Relaxed structures: P63mc BeO(11-20) on R-3 MgPdF6(0001)

2 cells of BeO(11-20) on 2 of MgPdF6(0001), with [1-100] along [11-20]; the film is strained by +4.3% and −3.6% in the plane and −0.2% along its normal. The learned potential PET-MAD placed the film on the substrate, for up to three pairs of terminations. DFT then relaxed up to 6 Å on each side of the interface, with the rest of the substrate held and the rest of the film rigid, and the same atoms of each slab alone.

The interface (48 Be, 48 F, 8 Mg, 48 O and 8 Pd atoms), relaxed in r2SCAN+rVV10:
160
Lattice="-2.4295 4.208 0 -7.2885 -4.208 0 0 0 46.08" pbc="T T F"
F -6.54 -2.769 6.827
F -3.874 -1.427 6.793
F -6.688 -0.124 6.764
F -3.978 1.546 6.819
F -1.639 2.712 6.838
F -1.579 -0.012 6.875
Mg -4.817 -2.774 7.751
Pd -7.424 -1.48 7.894
Pd -4.732 2.854 7.898
F -5.697 -1.439 8.965
F -8.123 0.014 8.972
F -5.665 1.364 8.957
F -8.089 -2.795 9.112
F -3.245 -0.092 9.082
F -3.226 2.847 9.087
Mg -4.823 0.008 10.219
Mg -0.026 -0.008 10.258
F -6.415 -2.854 11.356
F -4.123 -1.433 11.356
F -6.468 0.08 11.356
F -1.609 0.08 11.356
F -3.986 1.354 11.356
F -1.694 2.775 11.356
Pd -4.859 -2.805 12.471
Pd -2.429 1.403 12.471
F -5.679 -1.482 13.587
F -8.024 0.031 13.587
F -3.165 0.031 13.587
F -5.732 1.451 13.587
F -0.874 1.451 13.587
F -3.25 2.726 13.587
Mg -7.289 -1.403 14.725
Mg -2.429 -1.403 14.725
F -6.553 -2.836 15.863
F -8.898 -1.323 15.863
F -4.039 -1.323 15.863
F -6.415 -0.049 15.863
F -1.556 -0.049 15.863
F -4.123 1.372 15.863
Pd -4.859 0 16.978
Pd 0 0 16.978
F -3.254 0.128 18.015
F -8.06 -2.862 18.104
F -5.603 -1.386 18.077
F -8.193 0.017 18.128
F -5.73 1.275 18.096
F -3.133 2.843 18.11
Mg -4.938 -2.837 19.288
Mg -2.346 1.423 19.277
F -3.891 -1.28 19.977
F -4.076 1.446 20.222
F -1.499 -0.042 20.343
F -6.707 -0.182 20.399
F -6.479 -2.74 20.589
F -1.628 2.612 20.778
Pd -2.493 -1.399 21.262
Pd -7.273 -1.421 21.767
F -5.978 1.474 22.079
F -3.284 0.06 22.163
F -5.57 -1.127 22.637
F -3.826 2.376 22.935
F -8.03 -2.752 22.995
F -7.902 -0.068 23.009
Mg -4.749 0.542 23.296
Be -7.59 -3.233 24.581
O -2.879 -0.429 24.634
Be -7.566 0.58 24.635
O -6.092 1.241 24.643
Be -3.938 2.945 24.62
O -6.225 -2.538 24.743
O -2.6 3.623 24.712
Be -3.942 -1.461 24.975
Be -8.986 -1.168 25.887
O -7.544 -0.429 25.924
Be -2.71 0.614 25.875
O -1.322 1.422 25.864
O -3.942 1.739 25.866
Be -6.34 -1.571 25.96
O -4.93 -0.764 26.003
Be -5.291 0.851 26.002
Be -7.77 -3.29 27.255
O -6.354 -2.512 27.32
O -2.701 -0.375 27.279
Be -7.57 0.546 27.28
O -6.154 1.375 27.297
Be -3.902 2.689 27.27
O -2.517 3.495 27.291
Be -4.09 -1.193 27.359
Be -6.349 -1.55 28.635
Be -8.973 -1.187 28.621
O -4.946 -0.72 28.645
O -7.559 -0.398 28.628
Be -2.687 0.573 28.622
Be -5.322 0.911 28.643
O -1.305 1.391 28.617
O -3.921 1.712 28.612
Be -7.753 -3.292 29.968
O -6.348 -2.499 29.969
Be -4.108 -1.188 29.968
O -2.704 -0.395 29.969
Be -7.55 0.564 29.969
O -6.162 1.386 29.968
Be -3.906 2.668 29.969
O -2.518 3.49 29.968
Be -6.335 -1.54 31.311
Be -8.967 -1.188 31.311
O -4.947 -0.718 31.31
O -7.563 -0.395 31.311
Be -2.691 0.564 31.311
Be -5.323 0.916 31.311
O -1.303 1.386 31.31
O -3.919 1.709 31.311
Be -7.753 -3.292 32.653
O -6.348 -2.499 32.653
Be -4.108 -1.188 32.653
O -2.704 -0.395 32.653
Be -7.55 0.564 32.653
O -6.162 1.386 32.653
Be -3.906 2.668 32.653
O -2.518 3.49 32.653
Be -6.335 -1.54 33.995
Be -8.967 -1.188 33.995
O -4.947 -0.718 33.995
O -7.563 -0.395 33.995
Be -2.691 0.564 33.995
Be -5.323 0.916 33.995
O -1.303 1.386 33.995
O -3.919 1.709 33.995
Be -7.753 -3.292 35.337
O -6.348 -2.499 35.337
Be -4.108 -1.188 35.337
O -2.704 -0.395 35.337
Be -7.55 0.564 35.337
O -6.162 1.386 35.337
Be -3.906 2.668 35.337
O -2.518 3.49 35.337
Be -6.338 -1.534 36.653
Be -8.965 -1.191 36.654
O -4.943 -0.721 36.669
O -7.563 -0.389 36.67
Be -2.694 0.57 36.653
Be -5.321 0.913 36.654
O -1.299 1.383 36.669
O -3.919 1.715 36.67
O -6.352 -2.495 38.028
O -2.708 -0.391 38.028
O -6.161 1.383 38.027
O -2.517 3.487 38.027
Be -7.748 -3.308 38.061
Be -4.103 -1.204 38.061
Be -7.563 0.582 38.061
Be -3.919 2.686 38.061
Be -8.797 -1.297 39.129
Be -6.347 -1.332 39.129
Be -5.153 0.807 39.129
Be -2.703 0.772 39.129
O -4.982 -0.713 39.313
O -7.577 -0.424 39.312
O -1.337 1.391 39.313
O -3.933 1.68 39.312

The strained slab of P63mc BeO(11-20) alone (48 Be and 48 O atoms), relaxed in r2SCAN+rVV10:
96
Lattice="-2.4295 4.208 0 -7.2885 -4.208 0 0 0 28" pbc="T T F"
O -6.34 -2.547 6.661
O -2.696 -0.443 6.661
O -6.178 1.379 6.661
O -2.534 3.483 6.661
Be -7.564 -3.414 6.836
Be -3.92 -1.31 6.836
Be -7.54 0.753 6.837
Be -3.896 2.857 6.837
Be -6.33 -1.539 7.907
Be -8.945 -1.22 7.907
O -4.926 -0.736 7.943
O -7.547 -0.406 7.943
Be -2.686 0.565 7.907
Be -5.301 0.884 7.907
O -1.282 1.368 7.943
O -3.903 1.698 7.943
Be -7.735 -3.31 9.322
O -6.331 -2.508 9.308
Be -4.091 -1.206 9.322
O -2.686 -0.404 9.308
Be -7.536 0.552 9.323
O -6.139 1.368 9.308
Be -3.891 2.656 9.322
O -2.495 3.472 9.308
Be -6.321 -1.555 10.642
Be -8.953 -1.205 10.642
O -4.929 -0.731 10.646
O -7.543 -0.411 10.645
Be -2.677 0.549 10.642
Be -5.309 0.899 10.642
O -1.284 1.373 10.645
O -3.899 1.693 10.645
Be -7.735 -3.308 11.984
O -6.331 -2.514 11.984
Be -4.091 -1.204 11.984
O -2.686 -0.41 11.984
Be -7.533 0.549 11.984
O -6.144 1.371 11.984
Be -3.888 2.653 11.984
O -2.5 3.475 11.984
Be -6.318 -1.555 13.326
Be -8.95 -1.204 13.326
O -4.93 -0.733 13.326
O -7.545 -0.41 13.326
Be -2.674 0.549 13.326
Be -5.306 0.9 13.326
O -1.286 1.371 13.326
O -3.901 1.694 13.326
Be -7.735 -3.308 14.668
O -6.331 -2.514 14.668
Be -4.091 -1.204 14.668
O -2.686 -0.41 14.668
Be -7.533 0.549 14.668
O -6.144 1.371 14.668
Be -3.888 2.653 14.668
O -2.5 3.475 14.668
Be -6.318 -1.555 16.011
Be -8.95 -1.204 16.01
O -4.93 -0.733 16.01
O -7.545 -0.41 16.01
Be -2.674 0.549 16.011
Be -5.306 0.9 16.01
O -1.286 1.371 16.01
O -3.901 1.694 16.01
Be -7.735 -3.308 17.352
O -6.331 -2.514 17.352
Be -4.091 -1.204 17.352
O -2.686 -0.41 17.352
Be -7.533 0.549 17.353
O -6.144 1.371 17.352
Be -3.888 2.653 17.353
O -2.5 3.475 17.352
Be -6.321 -1.549 18.669
Be -8.947 -1.206 18.67
O -4.926 -0.737 18.685
O -7.546 -0.404 18.685
Be -2.677 0.555 18.669
Be -5.303 0.898 18.67
O -1.282 1.367 18.685
O -3.902 1.7 18.685
O -6.335 -2.51 20.044
O -2.69 -0.406 20.044
O -6.144 1.367 20.043
O -2.5 3.471 20.043
Be -7.73 -3.323 20.077
Be -4.086 -1.219 20.077
Be -7.546 0.567 20.076
Be -3.902 2.671 20.076
Be -8.78 -1.312 21.144
Be -6.33 -1.348 21.144
Be -5.136 0.792 21.144
Be -2.685 0.756 21.144
O -4.964 -0.728 21.329
O -7.56 -0.439 21.328
O -1.32 1.376 21.329
O -3.916 1.665 21.328
